Relaxed structures: Sb4Te3

In Sb4Te3, one Sb atom in 16 (3-fold site) was replaced by Ni, Ag or Cd. All runs used one cell of 28 atoms, in which the atoms and the lattice relaxed.

Sb4Te3 (R-3m), relaxed in PBEsol:
{"group": "R-3m", "cell": {"a": 4.3, "c": 40.571}, "sites": [["Sb", "6c", 0, 0, 0.1477], ["Sb", "6c", 0, 0, 0.2854], ["Te", "3a", 0, 0, 0], ["Te", "6c", 0, 0, 0.423]]}

Ni substituting for Sb (3-fold site) in Sb4Te3 (R-3m), 1 in 16, relaxed in PBEsol:
28
Lattice="8.4616 0.0038 -0.0041 4.2275 -7.3298 -0.0041 -4.2233 2.4383 -13.286" pbc="T T T"
Te -2.05 -1.194 -13.209
Te 2.06 -1.194 -13.221
Te 0.004 2.365 -13.209
Sb 2.079 -3.692 -11.309
Sb 6.388 -3.693 -11.302
Sb 4.233 0.039 -11.309
Sb 0 -0.005 -11.195
Te 4.233 -2.449 -9.649
Te 0.005 -2.689 -9.406
Te -2.292 1.319 -9.428
Te 2.327 1.333 -9.406
Ni 8.457 -4.887 -7.743
Sb 4.227 -4.866 -7.382
Sb 2.138 -1.239 -7.376
Sb 6.323 -1.235 -7.382
Sb 1.792 -3.855 -6.151
Sb 6.662 -3.851 -6.152
Sb 4.23 0.368 -6.151
Sb 0 -0.005 -5.876
Te 4.228 -2.446 -3.83
Te 6.384 -6.084 -3.664
Te 10.527 -6.082 -3.67
Te 8.457 -2.494 -3.664
Sb 4.227 -4.836 -1.985
Sb 2.158 -1.251 -1.977
Sb 6.298 -1.249 -1.985
Sb 8.458 -4.888 -1.857
Te -0.002 -0.003 -0.047

Ag substituting for Sb (3-fold site) in Sb4Te3 (R-3m), 1 in 16, relaxed in PBEsol:
{"group": "R3m", "cell": {"a": 8.529, "c": 40.056}, "sites": [["Ag", "3a", 0, 0, 0.8578], ["Sb", "3a", 0, 0, 0.1474], ["Sb", "3a", 0, 0, 0.2831], ["Sb", "3a", 0, 0, 0.7134], ["Sb", "9b", 0.1688, 0.3376, 0.6177], ["Sb", "9b", 0.1689, 0.3377, 0.1847], ["Sb", "9b", 0.17, 0.3401, 0.0494], ["Sb", "9b", 0.1767, 0.3535, 0.483], ["Te", "3a", 0, 0, 0.0012], ["Te", "3a", 0, 0, 0.4297], ["Te", "3a", 0, 0, 0.5758], ["Te", "9b", 0.0029, 0.5015, 0.424], ["Te", "9b", 0.0055, 0.5028, 0.9988], ["Te", "9b", 0.0134, 0.5067, 0.5729]]}

Cd substituting for Sb (3-fold site) in Sb4Te3 (R-3m), 1 in 16, relaxed in PBEsol:
{"group": "R3m", "cell": {"a": 8.576, "c": 40.173}, "sites": [["Cd", "3a", 0, 0, 0.1456], ["Sb", "3a", 0, 0, 0.2852], ["Sb", "3a", 0, 0, 0.7147], ["Sb", "3a", 0, 0, 0.8524], ["Sb", "9b", 0.0029, 0.5015, 0.7153], ["Sb", "9b", 0.0035, 0.5018, 0.2844], ["Sb", "9b", 0.0046, 0.5023, 0.1486], ["Sb", "9b", 0.0053, 0.5026, 0.8514], ["Te", "3a", 0, 0, 0.4238], ["Te", "3a", 0, 0, 0.5728], ["Te", "3a", 0, 0, 0.9996], ["Te", "9b", 0.1674, 0.3347, 0.9094], ["Te", "9b", 0.1685, 0.337, 0.3341], ["Te", "9b", 0.1709, 0.3417, 0.7587]]}
